Relaxed crystal structures

MgHg3N4 (P-43m), no spin, relaxed in r2SCAN+rVV10:
{"group": "P-43m", "cell": {"a": 4.987}, "sites": [["Mg", "1a", 0, 0, 0], ["Hg", "3c", 0, 0.5, 0.5], ["N", "4e", 0.238, 0.238, 0.238]]}
